Relaxed structures: P63/m Nb3Se4(10-10) on P21212 Pd7Se4(100)

3 cells of Nb3Se4(10-10) on 2 of Pd7Se4(100), with [1-210] along [010]; the film is strained by +2.3% and +2.1% in the plane and −1.4% along its normal. The learned potential PET-MAD placed the film on the substrate, for up to three pairs of terminations. DFT then relaxed up to 6 Å on each side of the interface, with the rest of the substrate held and the rest of the film rigid, and the same atoms of each slab alone.

The interface (36 Nb, 56 Pd and 80 Se atoms), relaxed in r2SCAN+rVV10:
172
Lattice="0 10.2983 0 -10.6299 0 0 0 0 43.2" pbc="T T F"
Se -6.089 2.088 6.676
Se -0.774 2.088 6.676
Pd -9.741 3.743 7.229
Pd -4.426 3.743 7.229
Se -7.895 5.381 7.471
Se -2.58 5.381 7.471
Pd -7.989 7.931 7.573
Pd -2.674 7.931 7.573
Se -8.841 10.212 7.735
Se -3.526 10.212 7.735
Pd -6.074 10.232 7.865
Pd -0.759 10.232 7.865
Pd -7.834 2.203 8.333
Pd -2.519 2.203 8.333
Pd -9.806 6.326 8.653
Pd -4.491 6.326 8.653
Pd -6.299 4.317 9.044
Pd -0.984 4.317 9.044
Se -6.134 7.984 9.113
Se -0.819 7.984 9.113
Se -9.644 2.951 9.913
Se -4.329 2.951 9.913
Pd -9.691 9.48 9.968
Pd -4.376 9.48 9.968
Pd -6.104 1.398 10.352
Pd -0.789 1.398 10.352
Pd -7.986 7.416 10.636
Pd -2.671 7.416 10.636
Pd -9.727 5.11 11.226
Se -7.102 5.125 11.239
Pd -4.412 5.11 11.226
Se -1.787 5.125 11.239
Se -7.897 0.094 11.284
Se -2.582 0.094 11.284
Pd -8.007 2.821 11.823
Pd -2.692 2.821 11.823
Pd -6.176 8.933 12.102
Pd -0.861 8.933 12.102
Se -9.652 7.416 12.441
Se -4.338 7.416 12.441
Pd -9.838 0.853 12.538
Pd -4.523 0.853 12.538
Pd -6.107 6.002 13.392
Pd -0.792 6.002 13.392
Se -6.292 2.267 13.489
Se -0.977 2.267 13.489
Pd -9.768 3.784 13.827
Pd -4.454 3.784 13.827
Pd -7.938 7.971 14.106
Pd -2.623 7.971 14.106
Se -3.445 0.034 14.602
Se -8.825 0.011 14.697
Se -7.894 5.047 14.738
Se -2.706 5.191 14.699
Pd -6.245 10.289 14.697
Pd -0.885 10.265 14.683
Pd -7.93 2.328 15.295
Pd -2.583 2.345 15.334
Pd -9.7 6.434 15.551
Pd -4.499 6.523 15.603
Se -0.866 7.993 15.897
Se -6.335 8.058 15.943
Pd -6.021 4.177 16.115
Pd -0.879 4.358 16.063
Pd -4.381 9.489 16.656
Se -9.741 2.864 16.857
Pd -9.753 9.497 16.861
Se -4.174 2.816 17.151
Pd -0.882 1.304 17.274
Pd -6.103 1.377 17.317
Pd -8.098 7.388 17.584
Pd -2.696 7.483 17.566
Pd -9.71 5.015 18.102
Pd -4.339 5.1 18.163
Se -2.449 10.021 18.16
Se -7.067 5.014 18.301
Se -8.174 0.237 18.39
Se -1.681 5.294 18.443
Pd -6.162 9.171 18.532
Pd -8.084 2.713 18.73
Pd -2.43 2.975 18.922
Pd -0.446 8.556 18.92
Pd -4.172 0.872 19.347
Se -4.58 7.274 19.308
Pd -10.458 1.034 19.706
Se -9.428 6.931 19.656
Pd -6.935 7.05 20.134
Pd -2.285 7.022 20.36
Nb -8.778 9.4 20.721
Nb -1.822 9.774 20.837
Nb -5.408 9.524 20.978
Se -5.426 1.917 21.231
Se -8.754 1.994 21.304
Se -1.758 2.11 21.27
Se -3.528 8.389 22.329
Se -0.063 8.483 22.277
Se -7.169 8.268 22.39
Nb -10.575 0.744 22.632
Nb -3.587 0.744 22.612
Nb -7.121 0.584 22.669
Se -10.623 3.101 24.177
Se -7.087 3.075 24.161
Se -3.549 3.099 24.173
Se -1.773 0.046 24.626
Se -5.308 10.293 24.641
Se -8.879 6.307 24.676
Se -5.311 6.319 24.671
Se -1.769 6.321 24.663
Se -8.877 10.287 24.65
Nb -3.533 8.191 25.044
Nb -0.005 8.204 25.034
Nb -7.107 8.177 25.056
Nb -5.327 3.729 25.949
Nb -8.851 3.729 25.953
Nb -1.77 3.734 25.95
Nb -7.091 1.431 26.186
Nb -3.548 1.431 26.186
Nb -0.004 1.431 26.186
Nb -8.864 7.262 27.103
Nb -5.32 7.262 27.103
Nb -1.777 7.262 27.103
Se -7.091 5.168 27.473
Se -3.548 5.168 27.473
Se -0.005 5.168 27.473
Se -7.092 9.145 27.453
Se -3.549 9.145 27.453
Se -0.005 9.145 27.453
Se -8.862 2.079 27.963
Se -5.319 2.079 27.963
Se -1.776 2.079 27.963
Nb -8.863 4.487 29.433
Nb -5.32 4.487 29.433
Nb -1.776 4.487 29.433
Se -8.863 7.061 29.862
Se -5.32 7.061 29.862
Se -1.777 7.061 29.862
Se -7.092 3.251 30.867
Se -3.549 3.251 30.867
Se -0.005 3.251 30.867
Nb -7.091 5.825 31.296
Nb -3.548 5.825 31.296
Nb -0.005 5.825 31.296
Se -7.092 8.156 32.862
Se -3.549 8.156 32.862
Se -0.005 8.156 32.862
Se -8.862 1.05 33.121
Se -5.319 1.05 33.121
Se -1.776 1.05 33.121
Se -8.862 5.053 33.258
Se -5.318 5.053 33.258
Se -1.775 5.053 33.258
Nb -7.091 2.948 33.548
Nb -3.548 2.948 33.548
Nb -0.004 2.948 33.548
Nb -8.864 8.804 34.651
Nb -5.321 8.804 34.651
Nb -1.778 8.804 34.651
Nb -7.09 6.439 34.79
Nb -3.546 6.439 34.79
Nb -0.003 6.439 34.79
Nb -8.859 1.871 35.502
Nb -5.316 1.871 35.502
Nb -1.773 1.871 35.502
Se -7.089 3.706 36.056
Se -3.545 3.706 36.056
Se -0.002 3.706 36.056
Se -7.088 10.249 36.193
Se -3.545 10.249 36.193
Se -0.001 10.249 36.193
Se -8.861 7.057 36.543
Se -5.318 7.057 36.543
Se -1.774 7.057 36.543

The strained slab of P63/m Nb3Se4(10-10) alone (36 Nb and 48 Se atoms), relaxed in r2SCAN+rVV10:
84
Lattice="0 10.2983 0 -10.6299 0 0 0 0 28.8" pbc="T T F"
Nb -8.768 9.827 6.598
Nb -5.225 9.826 6.599
Nb -1.682 9.827 6.598
Se -8.768 1.999 6.759
Se -5.224 1.998 6.761
Se -1.681 1.999 6.76
Se -10.539 8.436 7.851
Se -6.996 8.435 7.851
Se -3.453 8.435 7.851
Nb -10.539 0.77 8.267
Nb -6.998 0.77 8.267
Nb -3.452 0.77 8.267
Se -10.54 3.154 9.782
Se -6.997 3.154 9.783
Se -3.453 3.154 9.783
Se -8.768 0.059 10.283
Se -5.225 0.059 10.283
Se -1.681 0.059 10.283
Se -8.768 6.383 10.284
Se -5.225 6.383 10.284
Se -1.682 6.383 10.284
Nb -10.54 8.255 10.658
Nb -6.997 8.255 10.658
Nb -3.454 8.255 10.658
Nb -8.768 3.794 11.564
Nb -5.224 3.794 11.564
Nb -1.681 3.794 11.564
Nb -10.539 1.495 11.804
Nb -6.996 1.495 11.804
Nb -3.453 1.495 11.804
Nb -8.768 7.327 12.721
Nb -5.225 7.327 12.721
Nb -1.682 7.327 12.721
Se -10.54 5.233 13.091
Se -6.996 5.233 13.091
Se -3.453 5.233 13.091
Se -10.54 9.21 13.071
Se -6.997 9.21 13.071
Se -3.454 9.21 13.071
Se -8.767 2.144 13.581
Se -5.224 2.144 13.581
Se -1.681 2.144 13.581
Nb -8.768 4.551 15.051
Nb -5.225 4.551 15.051
Nb -1.681 4.551 15.051
Se -8.768 7.126 15.48
Se -5.225 7.126 15.48
Se -1.682 7.126 15.48
Se -10.54 3.316 16.485
Se -6.997 3.316 16.485
Se -3.453 3.316 16.485
Nb -10.539 5.89 16.914
Nb -6.996 5.89 16.914
Nb -3.453 5.89 16.914
Se -10.54 8.221 18.48
Se -6.997 8.221 18.48
Se -3.454 8.221 18.48
Se -8.767 1.115 18.739
Se -5.224 1.115 18.739
Se -1.681 1.115 18.739
Se -8.767 5.118 18.876
Se -5.223 5.118 18.876
Se -1.68 5.118 18.876
Nb -10.539 3.013 19.166
Nb -6.996 3.013 19.166
Nb -3.453 3.013 19.166
Nb -8.769 8.869 20.269
Nb -5.226 8.869 20.269
Nb -1.683 8.869 20.269
Nb -10.538 6.504 20.408
Nb -6.995 6.504 20.408
Nb -3.451 6.504 20.408
Nb -8.764 1.936 21.12
Nb -5.221 1.936 21.12
Nb -1.677 1.936 21.12
Se -10.537 3.77 21.675
Se -6.994 3.77 21.675
Se -3.45 3.77 21.675
Se -10.536 0.015 21.811
Se -6.993 0.015 21.811
Se -3.45 0.015 21.811
Se -8.766 7.122 22.162
Se -5.223 7.122 22.162
Se -1.679 7.122 22.162

The interface (36 Nb, 56 Pd and 80 Se atoms), relaxed in r2SCAN+rVV10:
172
Lattice="0 10.2983 0 -10.6299 0 0 0 0 43.2" pbc="T T F"
Se -9.733 3.113 6.715
Se -4.418 3.113 6.715
Pd -10.04 9.472 6.812
Pd -4.725 9.472 6.812
Pd -6.117 1.491 7.202
Pd -0.802 1.491 7.202
Pd -8.014 7.507 7.576
Pd -2.699 7.507 7.576
Se -7.916 10.167 7.661
Se -2.601 10.167 7.661
Se -7.079 5.248 7.895
Se -1.764 5.248 7.895
Pd -9.85 5.198 8.005
Pd -4.535 5.198 8.005
Pd -8.054 2.922 8.437
Pd -2.739 2.922 8.437
Pd -6.212 8.997 8.95
Pd -0.897 8.997 8.95
Pd -9.691 0.858 9.185
Pd -4.376 0.858 9.185
Se -9.76 7.422 9.261
Se -4.445 7.422 9.261
Se -6.31 2.204 10.087
Se -0.995 2.204 10.087
Pd -6.249 5.978 10.128
Pd -0.934 5.978 10.128
Pd -9.834 3.746 10.491
Pd -4.519 3.746 10.491
Pd -7.988 8.029 10.834
Pd -2.673 8.029 10.834
Se -8.872 0.046 11.385
Pd -6.232 0.037 11.409
Se -3.557 0.046 11.385
Pd -0.917 0.037 11.409
Se -8.048 5.055 11.437
Se -2.733 5.055 11.437
Pd -7.938 2.328 11.988
Pd -2.623 2.328 11.988
Pd -9.768 6.515 12.267
Pd -4.454 6.515 12.267
Se -6.292 8.031 12.605
Se -0.977 8.031 12.605
Pd -6.107 4.296 12.703
Pd -0.792 4.296 12.703
Pd -9.838 9.445 13.556
Pd -4.523 9.445 13.556
Se -9.652 2.882 13.654
Se -4.338 2.882 13.654
Pd -6.176 1.366 13.992
Pd -0.861 1.366 13.992
Pd -8.007 7.477 14.271
Pd -2.692 7.477 14.271
Pd -9.704 5.139 14.848
Se -2.599 10.239 14.812
Se -7.976 0.003 14.905
Se -7.041 5.176 14.883
Pd -4.394 5.169 14.889
Se -1.753 5.162 14.883
Pd -7.939 2.855 15.433
Pd -2.717 2.874 15.496
Pd -0.844 8.879 15.722
Pd -6.177 8.945 15.78
Se -9.673 7.337 16.043
Pd -4.449 0.839 16.079
Se -4.352 7.396 16.128
Pd -9.823 0.942 16.188
Se -6.133 2.287 17.018
Pd -0.782 5.912 17.069
Pd -6.129 5.967 17.088
Se -1.014 2.316 17.154
Pd -9.66 3.702 17.397
Pd -4.371 3.84 17.567
Pd -7.977 7.933 17.659
Pd -2.654 7.828 17.862
Pd -0.913 10.231 18.165
Se -3.507 10.208 18.29
Pd -6.06 0.064 18.366
Se -7.87 4.964 18.471
Se -9.017 0.085 18.609
Se -2.758 5.318 18.555
Pd -7.806 2.256 18.842
Pd -2.562 2.117 19.104
Pd -9.682 6.449 19.124
Pd -4.696 6.608 19.302
Pd -0.766 4.249 19.415
Se -0.797 8.065 19.466
Se -6.494 8.234 19.498
Pd -5.973 4.139 19.779
Nb -7.502 0.056 20.846
Nb -4.087 0.138 20.807
Nb -0.442 0.081 20.847
Se -4.113 2.758 21.085
Se -0.388 2.635 21.206
Se -7.592 2.674 21.312
Se -9.307 9.152 22.23
Se -2.295 9.254 22.225
Se -5.749 9.209 22.342
Nb -2.264 1.547 22.566
Nb -5.793 1.483 22.665
Nb -9.342 1.444 22.755
Se -9.337 3.904 24.128
Se -5.783 3.906 24.123
Se -2.247 3.907 24.118
Se -7.546 0.802 24.639
Se -3.995 0.839 24.61
Se -0.513 0.809 24.61
Se -7.556 7.13 24.63
Se -4.015 7.119 24.629
Se -0.476 7.136 24.62
Nb -9.328 9.006 24.982
Nb -5.772 9 25.008
Nb -2.264 8.999 24.993
Nb -7.557 4.544 25.904
Nb -4.013 4.548 25.905
Nb -0.479 4.547 25.904
Nb -9.334 2.248 26.143
Nb -5.791 2.248 26.143
Nb -2.247 2.248 26.143
Nb -7.563 8.079 27.059
Nb -4.02 8.079 27.059
Nb -0.477 8.079 27.059
Se -9.334 5.985 27.43
Se -5.791 5.985 27.43
Se -2.248 5.985 27.43
Se -9.335 9.962 27.409
Se -5.792 9.962 27.409
Se -2.248 9.962 27.409
Se -7.562 2.896 27.919
Se -4.019 2.896 27.919
Se -0.476 2.896 27.919
Nb -7.563 5.304 29.389
Nb -4.019 5.304 29.389
Nb -0.476 5.304 29.389
Se -7.563 7.878 29.819
Se -4.02 7.878 29.819
Se -0.476 7.878 29.819
Se -9.335 4.068 30.823
Se -5.792 4.068 30.823
Se -2.248 4.068 30.823
Nb -9.334 6.642 31.252
Nb -5.791 6.642 31.252
Nb -2.248 6.642 31.252
Se -9.335 8.973 32.818
Se -5.792 8.973 32.818
Se -2.248 8.973 32.818
Se -7.562 1.868 33.077
Se -4.019 1.868 33.077
Se -0.475 1.868 33.077
Se -7.561 5.87 33.214
Se -4.018 5.87 33.214
Se -0.475 5.87 33.214
Nb -9.334 3.765 33.505
Nb -5.791 3.765 33.505
Nb -2.247 3.765 33.505
Nb -7.564 9.621 34.607
Nb -4.021 9.621 34.607
Nb -0.478 9.621 34.607
Nb -9.333 7.256 34.746
Nb -5.79 7.256 34.746
Nb -2.246 7.256 34.746
Nb -7.559 2.688 35.458
Nb -4.016 2.688 35.458
Nb -0.472 2.688 35.458
Se -9.332 4.523 36.013
Se -5.788 4.523 36.013
Se -2.245 4.523 36.013
Se -9.331 0.768 36.149
Se -5.788 0.768 36.149
Se -2.244 0.768 36.149
Se -7.561 7.874 36.5
Se -4.017 7.874 36.5
Se -0.474 7.874 36.5

The interface (36 Nb, 56 Pd and 80 Se atoms), relaxed in r2SCAN+rVV10:
172
Lattice="0 10.2983 0 -10.6299 0 0 0 0 43.2" pbc="T T F"
Pd -6.581 3.692 6.622
Pd -1.266 3.692 6.622
Se -9.395 3.142 6.904
Se -4.08 3.142 6.904
Pd -5.672 1.342 7.504
Pd -0.357 1.342 7.504
Pd -9.623 9.263 7.627
Pd -4.308 9.263 7.627
Pd -7.809 7.279 8.058
Pd -2.494 7.279 8.058
Se -7.725 0.236 8.261
Se -2.41 0.236 8.261
Pd -9.73 5.132 8.419
Pd -4.415 5.132 8.419
Se -6.952 5.098 8.518
Se -1.637 5.098 8.518
Pd -7.917 2.772 8.928
Pd -2.602 2.772 8.928
Pd -6.272 9.031 9.43
Pd -0.958 9.031 9.43
Se -9.697 7.483 9.58
Se -4.382 7.483 9.58
Pd -9.722 0.888 9.801
Pd -4.407 0.888 9.801
Pd -6.092 6.044 10.638
Pd -0.777 6.044 10.638
Se -6.27 2.241 10.712
Se -0.956 2.241 10.712
Pd -9.761 3.783 11.016
Pd -4.446 3.783 11.016
Pd -8.006 7.991 11.321
Pd -2.691 7.991 11.321
Se -8.88 0 11.925
Pd -6.254 0 11.925
Se -3.565 0 11.925
Pd -0.939 0 11.925
Se -7.975 5.149 11.925
Se -2.66 5.149 11.925
Pd -7.938 2.328 12.531
Pd -2.623 2.328 12.531
Pd -9.768 6.515 12.81
Pd -4.454 6.515 12.81
Se -6.292 8.031 13.148
Se -0.977 8.031 13.148
Pd -6.107 4.296 13.245
Pd -0.792 4.296 13.245
Pd -9.838 9.445 14.099
Pd -4.523 9.445 14.099
Se -9.652 2.882 14.197
Se -4.338 2.882 14.197
Pd -6.176 1.366 14.535
Pd -0.861 1.366 14.535
Pd -8.037 7.439 14.781
Pd -2.686 7.474 14.793
Se -8.016 0.053 15.41
Se -7.055 5.138 15.396
Se -1.746 5.146 15.419
Pd -4.35 5.156 15.411
Se -2.631 10.292 15.365
Pd -9.718 5.123 15.466
Pd -7.991 2.845 16.04
Pd -2.681 2.857 16.035
Pd -6.27 8.921 16.27
Pd -0.867 8.939 16.292
Pd -4.5 0.864 16.625
Se -9.679 7.377 16.595
Se -4.362 7.45 16.553
Pd -9.864 0.908 16.784
Pd -6.046 5.992 17.536
Pd -0.884 6.082 17.586
Se -6.234 2.273 17.665
Se -1.069 2.33 17.824
Pd -4.452 3.806 18.121
Pd -9.974 3.946 18.287
Pd -2.666 8.022 18.277
Pd -8.059 7.79 18.398
Se -3.72 10.212 18.733
Se -7.972 5.218 18.802
Se -9.038 10.033 18.79
Pd -6.235 10.246 18.751
Pd -0.899 10.277 18.882
Se -2.729 5.221 19.013
Pd -8.238 2.055 19.077
Pd -2.848 2.187 19.643
Pd -4.597 6.741 19.635
Pd -10.074 6.405 19.872
Se -1.099 8.182 20.14
Se -6.399 8.26 20.136
Nb -1.05 4.242 20.825
Nb -4.551 4.265 20.939
Nb -8.23 4.202 21.046
Se -0.984 1.645 21.351
Se -4.653 1.658 21.384
Se -8.163 1.676 21.523
Se -6.38 5.498 22.296
Se -2.78 5.502 22.347
Se -9.963 5.515 22.356
Nb -2.807 2.916 22.728
Nb -6.341 2.934 22.817
Nb -9.999 2.921 22.871
Se -9.931 0.493 24.244
Se -6.367 0.493 24.242
Se -2.83 0.5 24.235
Se -8.152 3.595 24.741
Se -4.581 3.604 24.726
Se -8.147 7.576 24.725
Se -4.605 7.574 24.723
Se -1.066 7.596 24.738
Se -1.09 3.61 24.75
Nb -9.936 5.711 25.096
Nb -6.379 5.703 25.079
Nb -2.823 5.712 25.097
Nb -8.146 10.16 26.017
Nb -4.596 10.158 26.019
Nb -1.072 10.16 26.024
Nb -9.921 2.163 26.248
Nb -6.378 2.163 26.248
Nb -2.835 2.163 26.248
Nb -8.151 6.631 27.165
Nb -4.607 6.631 27.165
Nb -1.064 6.631 27.165
Se -9.922 4.747 27.515
Se -6.379 4.747 27.515
Se -2.836 4.747 27.515
Se -9.922 8.725 27.535
Se -6.378 8.725 27.535
Se -2.835 8.725 27.535
Se -8.149 1.515 28.025
Se -4.606 1.515 28.025
Se -1.063 1.515 28.025
Nb -8.15 9.406 29.495
Nb -4.607 9.406 29.495
Nb -1.063 9.406 29.495
Se -8.15 6.832 29.924
Se -4.607 6.832 29.924
Se -1.064 6.832 29.924
Se -9.922 0.343 30.929
Se -6.379 0.343 30.929
Se -2.836 0.343 30.929
Nb -9.921 8.067 31.358
Nb -6.378 8.067 31.358
Nb -2.835 8.067 31.358
Se -9.922 5.736 32.924
Se -6.379 5.736 32.924
Se -2.836 5.736 32.924
Se -8.149 2.544 33.183
Se -4.606 2.544 33.183
Se -1.063 2.544 33.183
Se -8.149 8.839 33.32
Se -4.605 8.839 33.32
Se -1.062 8.839 33.32
Nb -9.921 0.646 33.61
Nb -6.378 0.646 33.61
Nb -2.835 0.646 33.61
Nb -8.152 5.088 34.713
Nb -4.608 5.088 34.713
Nb -1.065 5.088 34.713
Nb -9.92 7.453 34.852
Nb -6.377 7.453 34.852
Nb -2.833 7.453 34.852
Nb -8.146 1.723 35.564
Nb -4.603 1.723 35.564
Nb -1.06 1.723 35.564
Se -9.919 10.187 36.118
Se -6.376 10.187 36.118
Se -2.832 10.187 36.118
Se -9.918 3.644 36.255
Se -6.375 3.644 36.255
Se -2.832 3.644 36.255
Se -8.148 6.836 36.605
Se -4.605 6.836 36.605
Se -1.061 6.836 36.605
